Relaxed structures: I4/mmm TiAl3(112) on C2/c Ta2O5(100)

1 cell of TiAl3(112) on 1 of Ta2O5(100), with [11-1] along [010]; the film is strained by +2.1% and −4.3% in the plane and +0.7% along its normal. The learned potential PET-MAD placed the film on the substrate, for up to three pairs of terminations. DFT then relaxed up to 6 Å on each side of the interface, with the rest of the substrate held and the rest of the film rigid, and the same atoms of each slab alone.

The strained slab of I4/mmm TiAl3(112) alone (18 Al and 6 Ti atoms), relaxed in r2SCAN+rVV10:
24
Lattice="4.8378 0 0 0 5.5109 0 0 0 25.6" pbc="T T F"
Al 0.207 2.781 6.956
Ti 0.094 0.025 7.113
Al 2.553 1.364 7.059
Al 2.553 4.197 7.058
Al 1.121 1.408 9.336
Ti 3.544 2.781 9.332
Al 1.121 4.155 9.336
Al 3.525 0.026 9.377
Ti 2.136 0.026 11.654
Al 4.554 1.394 11.655
Al 2.135 2.782 11.654
Al 4.555 4.169 11.656
Al 0.757 0.027 13.951
Al 3.177 1.413 13.953
Ti 0.757 2.782 13.951
Al 3.176 4.149 13.952
Ti 4.176 0.026 16.242
Al 4.193 2.781 16.218
Al 1.762 1.393 16.251
Al 1.763 4.168 16.25
Al 0.308 1.438 18.536
Ti 2.782 2.784 18.493
Al 0.308 4.13 18.533
Al 2.661 0.03 18.609
